Relaxed structures from a DFT study of Re on Ir's site at the top of the slip by 1/6[11-2] on (111) in Ir (Fm-3m)

They can include metastable forms and reference structures, such as a clean host or a free molecule. Learned potentials proposed many of the starting structures, and made any amorphous part.

A guest at one site (Ir119Re), relaxed in r2SCAN with the slip held:
120
Lattice="8.1569 -4.7094 0 0 9.4187 0 -0.571 1.2401 22.2693" pbc="T T T"
Ir 5.438 -1.57 1.074
Ir 1.36 0.785 1.076
Ir 4.078 0.785 1.076
Ir 6.797 0.785 1.073
Ir -0.003 3.141 1.078
Ir 2.719 3.139 1.075
Ir 5.44 3.141 1.079
Ir 1.36 5.494 1.074
Ir 4.078 5.494 1.074
Ir 6.798 5.494 1.074
Ir 0 7.849 1.073
Ir 2.719 7.847 1.078
Ir 4.078 -0.783 3.296
Ir 6.799 -0.786 3.293
Ir 0.001 1.571 3.295
Ir 2.719 1.57 3.3
Ir 5.437 1.569 3.295
Ir 1.361 3.924 3.296
Ir 4.077 3.924 3.295
Ir 6.795 3.922 3.291
Ir 0 6.279 3.295
Ir 2.719 6.28 3.294
Ir 5.438 6.28 3.295
Ir 1.361 8.635 3.295
Ir 6.8 -2.357 5.518
Ir 2.719 0.002 5.523
Ir 5.446 -0.003 5.503
Ir 1.362 2.353 5.523
Ir 4.077 2.354 5.523
Ir 6.796 2.353 5.519
Ir 0.002 4.709 5.519
Ir 2.72 4.719 5.503
Ir 5.436 4.709 5.519
Ir 1.359 7.067 5.518
Ir 4.079 7.066 5.519
Ir -0.013 9.411 5.494
Ir 5.438 -1.567 7.734
Ir 6.794 0.782 7.736
Ir -0.008 3.145 7.728
Ir 5.443 3.142 7.735
Ir 1.363 5.493 7.735
Ir 4.073 5.492 7.736
Ir 6.8 5.492 7.731
Ir 2.72 7.84 7.728
Ir -0.001 7.852 7.731
Ir 1.379 0.795 7.764
Ir 4.063 0.796 7.764
Ir 2.721 3.122 7.764
Ir 4.074 -0.773 9.938
Ir 6.798 -0.786 9.937
Ir 0.013 1.577 9.928
Ir 5.427 1.574 9.937
Ir 1.366 3.914 9.938
Ir 4.076 3.913 9.938
Ir 6.804 3.928 9.94
Ir -0.001 6.284 9.941
Ir 2.72 6.281 9.938
Ir 5.441 6.275 9.94
Ir 1.371 8.641 9.928
Re 2.696 1.554 9.952
Ir 0.794 0.459 12.249
Ir 3.518 0.455 12.245
Ir 2.154 2.82 12.245
Ir 4.861 -1.899 12.258
Ir 7.581 -1.901 12.263
Ir 6.226 0.455 12.262
Ir 4.865 2.808 12.267
Ir 7.583 2.811 12.263
Ir 0.786 5.16 12.258
Ir 3.508 5.164 12.262
Ir 6.225 5.162 12.263
Ir 2.145 7.515 12.262
Ir 7.59 -3.469 14.462
Ir 3.506 -1.12 14.476
Ir 6.224 -1.114 14.465
Ir 2.15 1.242 14.461
Ir 4.866 1.241 14.467
Ir 7.587 1.24 14.466
Ir 0.783 3.596 14.476
Ir 3.508 3.594 14.467
Ir 6.228 3.596 14.468
Ir 2.147 5.947 14.465
Ir 4.868 5.95 14.466
Ir 0.791 8.307 14.462
Ir 6.227 -2.685 16.682
Ir 2.147 -0.329 16.682
Ir 4.867 -0.33 16.684
Ir 7.584 -0.329 16.684
Ir 0.789 2.023 16.681
Ir 3.507 2.025 16.681
Ir 6.227 2.026 16.684
Ir 2.148 4.38 16.683
Ir 4.868 4.38 16.685
Ir 7.586 4.38 16.683
Ir 0.788 6.735 16.682
Ir 3.506 6.733 16.683
Ir 4.867 -1.9 18.906
Ir 7.586 -1.9 18.906
Ir 0.789 0.455 18.905
Ir 3.508 0.455 18.905
Ir 6.227 0.454 18.903
Ir 2.148 2.809 18.901
Ir 4.866 2.81 18.905
Ir 7.586 2.81 18.905
Ir 0.789 5.165 18.905
Ir 3.507 5.166 18.903
Ir 6.227 5.165 18.905
Ir 2.148 7.52 18.905
Ir 7.586 -3.469 21.124
Ir 3.507 -1.114 21.125
Ir 6.227 -1.114 21.124
Ir 2.148 1.241 21.125
Ir 4.867 1.241 21.125
Ir 7.586 1.24 21.124
Ir 0.789 3.595 21.125
Ir 3.507 3.593 21.125
Ir 6.226 3.595 21.125
Ir 2.148 5.949 21.123
Ir 4.867 5.949 21.124
Ir 0.789 8.304 21.125

A guest at one site (Ir119Re), relaxed in r2SCAN with the slip held:
120
Lattice="8.1569 -4.7094 0 0 9.4187 0 -0.571 1.2401 22.2693" pbc="T T T"
Ir 5.439 -1.57 1.074
Ir 1.36 0.785 1.079
Ir 4.078 0.785 1.075
Ir 6.797 0.785 1.075
Ir 0 3.139 1.075
Ir 2.719 3.139 1.075
Ir 5.437 3.139 1.075
Ir 1.36 5.495 1.074
Ir 4.078 5.494 1.075
Ir 6.798 5.494 1.074
Ir 0 7.849 1.074
Ir 2.719 7.849 1.075
Ir 4.085 -0.789 3.281
Ir 6.8 -0.786 3.297
Ir 0.002 1.569 3.299
Ir 2.716 1.568 3.3
Ir 5.436 1.568 3.297
Ir 1.359 3.933 3.281
Ir 4.076 3.923 3.297
Ir 6.79 3.921 3.28
Ir 0 6.281 3.297
Ir 2.719 6.281 3.297
Ir 5.439 6.279 3.297
Ir 1.36 8.636 3.3
Ir 6.792 -2.353 5.517
Ir 2.708 0.007 5.534
Ir 5.439 -0.001 5.517
Ir 1.36 2.343 5.534
Ir 4.084 2.357 5.515
Ir 6.796 2.355 5.518
Ir 0.002 4.709 5.519
Ir 2.718 4.71 5.518
Ir 5.438 4.708 5.518
Ir 1.359 7.059 5.517
Ir 4.079 7.066 5.519
Ir 0.01 9.424 5.53
Ir 5.436 -1.568 7.732
Ir 4.051 0.784 7.735
Ir 6.798 0.786 7.734
Ir 0.009 3.12 7.734
Ir 2.704 3.117 7.735
Ir 5.438 3.14 7.731
Ir 1.36 5.492 7.733
Ir 4.079 5.494 7.734
Ir 6.822 5.494 7.732
Ir 0.012 7.87 7.732
Ir 2.706 7.867 7.734
Re 1.368 0.79 7.76
Ir 4.082 -0.791 9.943
Ir 6.793 -0.784 9.935
Ir 0 1.556 9.924
Ir 2.73 1.576 9.933
Ir 5.442 1.57 9.933
Ir 1.356 3.93 9.943
Ir 4.081 3.927 9.934
Ir 6.793 3.922 9.942
Ir 0.004 6.277 9.935
Ir 2.718 6.276 9.935
Ir 5.438 6.284 9.935
Ir 1.347 8.639 9.924
Ir 4.867 -1.9 12.263
Ir 7.586 -1.89 12.272
Ir 0.787 0.455 12.257
Ir 3.505 0.455 12.26
Ir 6.225 0.456 12.259
Ir 2.147 2.809 12.26
Ir 4.865 2.808 12.261
Ir 7.587 2.81 12.259
Ir 0.788 5.164 12.263
Ir 3.507 5.163 12.259
Ir 6.226 5.166 12.259
Ir 2.157 7.514 12.273
Ir 7.587 -3.47 14.463
Ir 3.509 -1.115 14.473
Ir 6.227 -1.115 14.466
Ir 2.146 1.239 14.463
Ir 4.866 1.24 14.465
Ir 7.585 1.241 14.466
Ir 0.789 3.596 14.472
Ir 3.508 3.594 14.466
Ir 6.227 3.595 14.466
Ir 2.148 5.95 14.465
Ir 4.867 5.948 14.466
Ir 0.788 8.305 14.464
Ir 6.226 -2.685 16.683
Ir 2.148 -0.329 16.684
Ir 4.868 -0.329 16.682
Ir 7.586 -0.33 16.684
Ir 0.789 2.024 16.681
Ir 3.507 2.025 16.682
Ir 6.226 2.025 16.684
Ir 2.148 4.38 16.682
Ir 4.867 4.379 16.684
Ir 7.586 4.38 16.683
Ir 0.788 6.735 16.683
Ir 3.507 6.734 16.684
Ir 4.867 -1.899 18.905
Ir 7.586 -1.9 18.905
Ir 0.788 0.457 18.904
Ir 3.507 0.456 18.905
Ir 6.227 0.456 18.905
Ir 2.147 2.809 18.905
Ir 4.866 2.81 18.905
Ir 7.586 2.81 18.905
Ir 0.789 5.164 18.904
Ir 3.508 5.164 18.905
Ir 6.227 5.164 18.904
Ir 2.148 7.519 18.906
Ir 7.587 -3.469 21.124
Ir 3.508 -1.114 21.123
Ir 6.225 -1.114 21.126
Ir 2.147 1.24 21.125
Ir 4.867 1.24 21.123
Ir 7.586 1.24 21.123
Ir 0.789 3.595 21.125
Ir 3.509 3.595 21.127
Ir 6.226 3.595 21.124
Ir 2.148 5.95 21.123
Ir 4.867 5.949 21.123
Ir 0.789 8.302 21.127

A guest at one site (Ir119Re), relaxed in r2SCAN with the slip held:
120
Lattice="8.1569 -4.7094 0 0 9.4187 0 -0.571 1.2401 22.2693" pbc="T T T"
Ir 5.44 -1.571 1.076
Ir 1.36 0.787 1.08
Ir 4.087 0.78 1.06
Ir 6.799 0.784 1.077
Ir 0.002 3.139 1.079
Ir 2.717 3.139 1.08
Ir 5.436 3.138 1.077
Ir 1.359 5.504 1.06
Ir 4.077 5.493 1.077
Ir 6.789 5.49 1.061
Ir 0 7.851 1.077
Ir 2.719 7.851 1.077
Ir 4.08 -0.783 3.296
Ir 6.792 -0.782 3.293
Ir 0.01 1.575 3.312
Ir 2.708 1.575 3.313
Ir 5.438 1.569 3.297
Ir 1.359 3.912 3.312
Ir 4.084 3.927 3.293
Ir 6.797 3.926 3.297
Ir 0.002 6.279 3.297
Ir 2.717 6.279 3.297
Ir 5.438 6.278 3.297
Ir 1.36 8.628 3.294
Ir 6.819 -2.355 5.517
Ir 2.709 0.019 5.518
Ir 5.438 0 5.516
Re 1.359 2.355 5.514
Ir 4.057 2.354 5.518
Ir 6.798 2.354 5.517
Ir 0.011 4.691 5.517
Ir 2.708 4.691 5.517
Ir 5.437 4.709 5.517
Ir 1.36 7.064 5.516
Ir 4.078 7.064 5.517
Ir 0.01 9.437 5.517
Ir 5.438 -1.569 7.732
Ir 1.359 0.797 7.719
Ir 4.084 0.783 7.735
Ir 6.798 0.783 7.733
Ir 0.012 3.132 7.718
Ir 2.705 3.132 7.716
Ir 5.438 3.141 7.732
Ir 1.36 5.5 7.735
Ir 4.08 5.493 7.732
Ir 6.793 5.492 7.735
Ir 0.001 7.849 7.732
Ir 2.717 7.851 7.733
Ir 4.075 -0.784 9.936
Ir -0.002 1.569 9.937
Ir 2.719 1.573 9.933
Ir 5.436 1.572 9.938
Ir 1.362 3.923 9.932
Ir 6.8 3.925 9.935
Ir -0.002 6.275 9.936
Ir 2.72 6.277 9.938
Ir 5.439 6.281 9.935
Ir 6.792 -0.779 9.956
Ir 4.084 3.927 9.956
Ir 1.362 8.625 9.956
Ir 4.867 -1.9 12.26
Ir 7.588 -1.899 12.262
Ir 0.79 0.456 12.262
Ir 3.508 0.455 12.261
Ir 6.224 0.455 12.264
Ir 2.147 2.809 12.257
Ir 4.867 2.81 12.266
Ir 7.586 2.81 12.26
Ir 0.789 5.166 12.261
Ir 3.507 5.165 12.266
Ir 6.227 5.165 12.26
Ir 2.146 7.518 12.264
Ir 7.586 -3.469 14.467
Ir 3.507 -1.115 14.466
Ir 6.226 -1.115 14.467
Ir 2.148 1.241 14.467
Ir 4.867 1.24 14.467
Ir 7.585 1.24 14.466
Ir 0.79 3.595 14.464
Ir 3.507 3.595 14.468
Ir 6.227 3.596 14.466
Ir 2.147 5.949 14.466
Ir 4.868 5.95 14.467
Ir 0.788 8.305 14.468
Ir 6.227 -2.684 16.683
Ir 2.148 -0.329 16.684
Ir 4.867 -0.33 16.683
Ir 7.586 -0.33 16.684
Ir 0.788 2.026 16.682
Ir 3.506 2.025 16.684
Ir 6.226 2.025 16.682
Ir 2.147 4.378 16.684
Ir 4.867 4.38 16.683
Ir 7.586 4.38 16.684
Ir 0.789 6.734 16.682
Ir 3.507 6.734 16.682
Ir 4.866 -1.9 18.904
Ir 7.586 -1.899 18.905
Ir 0.789 0.453 18.907
Ir 3.508 0.455 18.903
Ir 6.225 0.456 18.907
Ir 2.147 2.811 18.905
Ir 4.867 2.81 18.903
Ir 7.586 2.81 18.903
Ir 0.789 5.164 18.905
Ir 3.509 5.165 18.907
Ir 6.226 5.165 18.903
Ir 2.148 7.519 18.904
Ir 7.586 -3.468 21.124
Ir 3.507 -1.115 21.125
Ir 6.227 -1.115 21.124
Ir 2.148 1.241 21.124
Ir 4.869 1.239 21.122
Ir 7.586 1.24 21.124
Ir 0.789 3.594 21.128
Ir 3.507 3.595 21.124
Ir 6.226 3.595 21.125
Ir 2.148 5.949 21.124
Ir 4.866 5.949 21.123
Ir 0.789 8.306 21.123

A guest at one site (Ir119Re), relaxed in r2SCAN with the slip held:
120
Lattice="8.1569 -4.7094 0 0 9.4187 0 -0.571 1.2401 22.2693" pbc="T T T"
Ir 5.438 -1.569 1.077
Ir 1.37 0.791 1.093
Ir 4.069 0.791 1.093
Ir 6.796 0.784 1.076
Ir -0.006 3.143 1.073
Ir 2.719 3.129 1.093
Ir 5.443 3.142 1.073
Ir 1.361 5.494 1.077
Ir 4.077 5.494 1.077
Ir 6.799 5.493 1.077
Ir 2.719 7.843 1.073
Ir -0.001 7.851 1.077
Ir 4.067 -0.765 3.296
Ir 6.798 -0.785 3.295
Ir 0.022 1.57 3.294
Re 2.718 1.569 3.294
Ir 5.416 1.57 3.296
Ir 1.371 3.905 3.295
Ir 4.067 3.906 3.295
Ir 6.798 3.924 3.296
Ir 0 6.279 3.296
Ir 2.719 6.28 3.295
Ir 5.438 6.279 3.295
Ir 1.371 8.653 3.294
Ir 6.798 -2.354 5.516
Ir 2.72 0.011 5.5
Ir 5.443 -0.003 5.519
Ir 1.37 2.35 5.499
Ir 4.068 2.349 5.5
Ir 6.796 2.356 5.516
Ir 0 4.708 5.516
Ir 2.719 4.715 5.519
Ir 5.438 4.707 5.516
Ir 1.361 7.065 5.516
Ir 4.077 7.065 5.516
Ir -0.005 9.416 5.519
Ir 5.437 -1.569 7.733
Ir 1.362 0.786 7.729
Ir 4.076 0.785 7.73
Ir 6.796 0.786 7.732
Ir -0.009 3.142 7.748
Ir 2.718 3.137 7.73
Ir 5.448 3.145 7.748
Ir 1.36 5.492 7.733
Ir 4.079 5.492 7.732
Ir 6.799 5.496 7.732
Ir 0.002 7.85 7.733
Ir 2.718 7.84 7.748
Ir 4.079 -0.785 9.94
Ir 6.799 -0.783 9.94
Ir 0 1.568 9.94
Ir 2.719 1.571 9.935
Ir 5.437 1.569 9.939
Ir 1.36 3.924 9.939
Ir 4.077 3.924 9.939
Ir 6.795 3.923 9.94
Ir 0 6.279 9.938
Ir 2.721 6.279 9.94
Ir 5.438 6.28 9.938
Ir 1.359 8.635 9.94
Ir 4.867 -1.9 12.263
Ir 7.586 -1.9 12.264
Ir 0.789 0.456 12.263
Ir 3.507 0.456 12.261
Ir 6.227 0.454 12.26
Ir 2.148 2.809 12.258
Ir 4.867 2.81 12.262
Ir 7.586 2.811 12.262
Ir 0.789 5.165 12.263
Ir 3.506 5.165 12.26
Ir 6.227 5.165 12.263
Ir 2.148 7.52 12.263
Ir 7.586 -3.469 14.467
Ir 3.508 -1.114 14.467
Ir 6.226 -1.115 14.467
Ir 2.148 1.241 14.466
Ir 4.866 1.241 14.466
Ir 7.586 1.24 14.465
Ir 0.789 3.595 14.467
Ir 3.507 3.594 14.466
Ir 6.226 3.595 14.467
Ir 2.148 5.949 14.466
Ir 4.867 5.949 14.465
Ir 0.789 8.304 14.467
Ir 6.226 -2.685 16.682
Ir 2.148 -0.331 16.685
Ir 4.868 -0.329 16.682
Ir 7.584 -0.329 16.685
Ir 0.789 2.025 16.683
Ir 3.507 2.025 16.684
Ir 6.226 2.025 16.681
Ir 2.148 4.379 16.683
Ir 4.868 4.38 16.685
Ir 7.586 4.38 16.682
Ir 0.789 6.735 16.682
Ir 3.507 6.734 16.682
Ir 4.867 -1.9 18.906
Ir 7.586 -1.9 18.904
Ir 0.788 0.456 18.904
Ir 3.507 0.456 18.904
Ir 6.228 0.454 18.903
Ir 2.148 2.81 18.908
Ir 4.866 2.81 18.904
Ir 7.586 2.81 18.905
Ir 0.789 5.165 18.904
Ir 3.507 5.164 18.904
Ir 6.225 5.164 18.903
Ir 2.148 7.521 18.903
Ir 7.578 -3.474 21.11
Ir 3.508 -1.112 21.126
Ir 6.228 -1.116 21.126
Ir 2.148 1.242 21.129
Ir 4.875 1.236 21.11
Ir 7.588 1.239 21.126
Ir 0.79 3.594 21.128
Ir 3.506 3.594 21.129
Ir 6.225 3.593 21.126
Ir 4.865 5.949 21.126
Ir 2.148 5.959 21.11
Ir 0.788 8.307 21.126

A guest at one site (Ir119Re), relaxed in r2SCAN with the slip held:
120
Lattice="8.1569 -4.7094 0 0 9.4187 0 -0.571 1.2401 22.2693" pbc="T T T"
Ir 5.437 -1.57 1.075
Re 1.36 0.785 1.075
Ir 4.056 0.785 1.077
Ir 6.798 0.785 1.075
Ir 0.011 3.121 1.075
Ir 2.708 3.12 1.076
Ir 5.438 3.139 1.076
Ir 1.359 5.494 1.075
Ir 4.078 5.494 1.076
Ir 6.82 5.494 1.075
Ir 0.011 7.868 1.076
Ir 2.708 7.868 1.076
Ir 4.084 -0.788 3.297
Ir 6.797 -0.786 3.293
Ir 0.01 1.563 3.278
Ir 2.709 1.564 3.279
Ir 5.437 1.571 3.294
Ir 1.359 3.93 3.297
Ir 4.079 3.923 3.293
Ir 6.792 3.922 3.297
Ir 0.001 6.28 3.294
Ir 2.717 6.279 3.294
Ir 5.439 6.28 3.294
Ir 1.359 8.645 3.278
Ir 6.79 -2.349 5.531
Ir 2.717 0.001 5.513
Ir 5.436 0.001 5.516
Ir 1.359 2.353 5.513
Ir 4.086 2.359 5.532
Ir 6.8 2.355 5.516
Ir -0.001 4.707 5.516
Ir 2.719 4.707 5.516
Ir 5.44 4.711 5.516
Ir 1.36 7.055 5.531
Ir 4.076 7.065 5.516
Ir 0.001 9.42 5.512
Ir 5.436 -1.569 7.735
Ir 1.359 0.785 7.73
Ir 4.078 0.785 7.735
Ir 6.797 0.785 7.734
Ir 0 3.139 7.735
Ir 2.719 3.139 7.735
Ir 5.44 3.141 7.735
Ir 1.359 5.492 7.735
Ir 4.078 5.494 7.734
Ir 6.798 5.494 7.734
Ir 0 7.85 7.735
Ir 2.719 7.849 7.735
Ir 4.079 -0.787 9.937
Ir 6.797 -0.785 9.94
Ir 0 1.569 9.936
Ir 2.718 1.57 9.938
Ir 5.438 1.571 9.94
Ir 1.357 3.925 9.937
Ir 4.078 3.924 9.94
Ir 6.797 3.925 9.937
Ir 0.001 6.279 9.94
Ir 2.719 6.279 9.94
Ir 5.439 6.28 9.94
Ir 1.359 8.634 9.938
Ir 4.868 -1.9 12.262
Ir 7.587 -1.899 12.262
Ir 0.789 0.456 12.261
Ir 3.507 0.457 12.261
Ir 6.226 0.455 12.262
Ir 2.149 2.809 12.263
Ir 4.866 2.81 12.263
Ir 7.586 2.81 12.261
Ir 0.789 5.165 12.261
Ir 3.506 5.164 12.262
Ir 6.226 5.165 12.26
Ir 2.149 7.52 12.262
Ir 7.586 -3.469 14.466
Ir 3.508 -1.114 14.465
Ir 6.224 -1.114 14.468
Ir 2.147 1.241 14.467
Ir 4.867 1.24 14.465
Ir 7.586 1.24 14.465
Ir 0.789 3.595 14.467
Ir 3.51 3.596 14.47
Ir 6.226 3.595 14.465
Ir 2.148 5.949 14.465
Ir 4.866 5.949 14.465
Ir 0.788 8.302 14.468
Ir 6.227 -2.684 16.682
Ir 2.148 -0.329 16.682
Ir 4.868 -0.33 16.681
Ir 7.587 -0.33 16.682
Ir 0.788 2.025 16.686
Ir 3.507 2.025 16.683
Ir 6.226 2.025 16.683
Ir 2.147 4.379 16.682
Ir 4.866 4.379 16.681
Ir 7.586 4.38 16.682
Ir 0.789 6.736 16.682
Ir 3.507 6.735 16.683
Ir 4.869 -1.901 18.906
Ir 7.587 -1.901 18.908
Ir 0.788 0.457 18.909
Ir 3.516 0.451 18.891
Ir 6.229 0.454 18.906
Ir 2.147 2.809 18.909
Ir 4.865 2.808 18.906
Ir 7.586 2.812 18.906
Ir 0.788 5.174 18.891
Ir 3.505 5.164 18.907
Ir 6.218 5.16 18.89
Ir 2.148 7.522 18.906
Ir 7.597 -3.463 21.142
Ir 3.508 -1.113 21.126
Ir 6.221 -1.112 21.122
Ir 2.137 1.246 21.142
Ir 4.866 1.239 21.126
Ir 7.588 1.239 21.126
Ir 0.788 3.583 21.142
Ir 3.513 3.597 21.123
Ir 6.226 3.596 21.126
Ir 2.146 5.949 21.126
Ir 4.868 5.949 21.126
Ir 0.789 8.299 21.123
